Relaxed structures: I4/mcm TiSb2(110) on P-6m2 WC(10-10)

3 cells of TiSb2(110) on 10 of WC(10-10), with [001] along [1-210]; the film is strained by +0.4% and +0.0% in the plane and +0.0% along its normal. The learned potential PET-MAD placed the film on the substrate, for up to three pairs of terminations. DFT then relaxed up to 6 Å on each side of the interface, with the rest of the substrate held and the rest of the film rigid, and the same atoms of each slab alone.

The interface (50 C, 36 Sb, 18 Ti and 50 W atoms), relaxed in r2SCAN+rVV10:
154
Lattice="0 5.8098 0 -14.1644 -2.9049 0 0 0 38.4" pbc="T T F"
W -11.334 0 6.835
W -8.501 0 6.835
W -5.668 0 6.835
W -2.835 0 6.835
W -0.002 0 6.835
W -11.334 2.904 6.835
W -8.501 2.905 6.835
W -5.668 2.905 6.835
W -2.835 2.905 6.835
W -0.002 2.905 6.835
C -12.751 -1.453 7.561
C -9.918 -1.453 7.561
C -7.086 -1.453 7.561
C -12.751 1.452 7.561
C -9.918 1.452 7.561
C -7.086 1.452 7.561
C -4.253 1.452 7.561
C -1.42 1.452 7.561
C -4.253 4.357 7.561
C -1.42 4.357 7.561
W -11.333 -1.452 9.266
W -8.5 -1.452 9.266
W -11.333 1.453 9.266
W -8.5 1.452 9.266
W -5.667 1.453 9.266
W -2.834 1.453 9.266
W -0.002 1.452 9.266
W -5.667 4.357 9.266
W -2.834 4.357 9.266
W -0.002 4.357 9.266
C -12.753 0 10.122
C -9.92 0 10.122
C -7.087 0 10.122
C -4.254 0 10.122
C -1.421 0 10.122
C -12.753 2.905 10.122
C -9.92 2.905 10.122
C -7.087 2.905 10.122
C -4.254 2.905 10.122
C -1.421 2.905 10.122
W -11.332 0 11.796
W -8.499 0 11.796
W -5.666 0 11.796
W -2.833 0 11.796
W 0 0 11.796
W -11.332 2.905 11.796
W -8.499 2.905 11.796
W -5.666 2.905 11.796
W -2.833 2.905 11.796
W 0 2.905 11.796
C -12.748 -1.452 12.635
C -9.915 -1.452 12.635
C -7.082 -1.452 12.635
C -12.748 1.452 12.635
C -9.915 1.453 12.635
C -7.082 1.453 12.635
C -4.249 1.452 12.635
C -1.416 1.452 12.635
C -4.249 4.357 12.635
C -1.416 4.357 12.635
W -11.331 -1.453 14.316
W -8.501 -1.456 14.313
W -14.162 -1.45 14.313
W -14.162 1.449 14.313
W -5.666 1.448 14.305
W -2.832 1.448 14.306
W -11.331 1.452 14.316
W -8.501 1.455 14.313
W -5.666 4.362 14.306
W -2.832 4.362 14.306
C -7.074 0 15.133
C -1.424 0 15.133
C -7.092 2.905 15.144
C -4.249 2.905 15.124
C -1.407 2.904 15.144
C -12.754 0 15.167
C -9.919 0 15.158
C -4.249 0 15.152
C -12.743 2.905 15.158
C -9.909 2.905 15.167
W -8.487 -0.001 16.784
W -0.011 -0.002 16.784
W -5.681 2.904 16.779
W -2.817 2.904 16.779
W -11.358 0.001 16.851
W -5.676 -0.001 16.857
W -2.822 -0.001 16.857
W -11.304 2.906 16.851
W -8.487 2.902 16.863
W -0.011 2.901 16.863
C -4.25 1.46 17.509
C -4.248 4.351 17.51
C -12.728 -1.492 17.647
C -9.933 -1.415 17.646
C -9.934 1.413 17.647
C -12.729 1.489 17.646
C -7.083 1.466 17.561
C -1.416 1.465 17.563
C -7.08 4.34 17.561
C -1.417 4.34 17.561
Sb -4.248 2.898 19.302
Ti -11.356 -1.461 19.396
Sb -9.086 -0.048 19.433
Ti -11.305 1.444 19.396
Sb -13.574 2.856 19.432
Ti -6.626 1.426 19.588
Ti -1.867 1.427 19.593
Ti -6.611 4.396 19.59
Ti -1.886 4.396 19.588
Sb -13.721 -0.002 20.508
Sb -8.939 2.903 20.507
Sb -4.247 0.017 20.596
Sb -7.486 0.061 22.241
Sb -1.009 0.064 22.24
Sb -5.726 2.962 22.249
Sb -2.769 2.965 22.249
Sb -10.463 0.104 22.31
Sb -12.197 3.007 22.309
Sb -13.674 0.066 23.543
Sb -8.985 2.971 23.543
Sb -4.247 0.061 23.554
Ti -11.329 -1.379 24.555
Ti -11.33 1.526 24.56
Ti -6.607 1.526 24.555
Ti -1.887 1.526 24.56
Ti -6.609 4.431 24.56
Ti -1.886 4.431 24.555
Sb -8.969 0.071 25.483
Sb -13.691 2.976 25.483
Sb -4.248 2.976 25.483
Sb -12.245 0.065 26.918
Sb -5.692 0.08 26.917
Sb -2.803 0.065 26.918
Sb -10.413 2.985 26.917
Sb -7.524 2.97 26.918
Sb -0.97 2.985 26.917
Sb -8.968 0.073 28.401
Sb -13.69 2.978 28.401
Sb -4.247 2.978 28.401
Ti -11.329 -1.383 29.247
Ti -11.329 1.523 29.24
Ti -6.608 1.522 29.247
Ti -1.886 1.523 29.24
Ti -6.607 4.428 29.24
Ti -1.886 4.426 29.247
Sb -13.688 0.073 30.326
Sb -4.245 0.073 30.326
Sb -8.966 2.978 30.326
Sb -10.495 0.075 31.616
Sb -7.457 0.061 31.618
Sb -1.053 0.075 31.616
Sb -12.178 2.966 31.618
Sb -5.774 2.98 31.616
Sb -2.735 2.966 31.618

The strained slab of I4/mcm TiSb2(110) alone (36 Sb and 18 Ti atoms), relaxed in r2SCAN+rVV10:
54
Lattice="0 5.8098 0 -14.1644 -2.9049 0 0 0 25.92" pbc="T T F"
Sb -8.966 0.043 6.477
Sb -13.689 2.948 6.477
Sb -4.245 2.948 6.476
Ti -11.329 -1.401 7.608
Ti -11.325 1.504 7.612
Ti -6.606 1.505 7.607
Ti -1.883 1.504 7.612
Ti -6.602 4.409 7.612
Ti -1.888 4.409 7.607
Sb -13.688 0.054 8.271
Sb -4.245 0.054 8.277
Sb -8.966 2.959 8.271
Sb -10.392 0.053 9.89
Sb -7.541 0.054 9.89
Sb -0.949 0.053 9.89
Sb -12.263 2.958 9.89
Sb -5.671 2.958 9.89
Sb -2.82 2.959 9.89
Sb -13.688 0.053 11.287
Sb -4.245 0.053 11.289
Sb -8.967 2.958 11.287
Ti -11.327 -1.398 12.227
Ti -11.328 1.507 12.232
Ti -6.606 1.507 12.227
Ti -1.886 1.507 12.232
Ti -6.607 4.412 12.232
Ti -1.884 4.412 12.227
Sb -8.968 0.052 13.155
Sb -13.689 2.957 13.155
Sb -4.246 2.957 13.155
Sb -12.244 0.046 14.59
Sb -2.801 0.046 14.59
Sb -5.69 0.061 14.589
Sb -10.412 2.966 14.589
Sb -7.522 2.951 14.59
Sb -0.969 2.966 14.589
Sb -8.967 0.054 16.074
Sb -13.688 2.959 16.074
Sb -4.245 2.959 16.074
Ti -11.328 -1.402 16.919
Ti -11.327 1.504 16.912
Ti -6.606 1.502 16.919
Ti -1.884 1.504 16.912
Ti -6.606 4.409 16.912
Ti -1.885 4.407 16.919
Sb -13.686 0.054 17.998
Sb -4.243 0.054 17.998
Sb -8.965 2.959 17.998
Sb -7.455 0.042 19.29
Sb -10.494 0.056 19.288
Sb -1.051 0.056 19.288
Sb -12.177 2.947 19.29
Sb -2.734 2.947 19.29
Sb -5.772 2.961 19.288
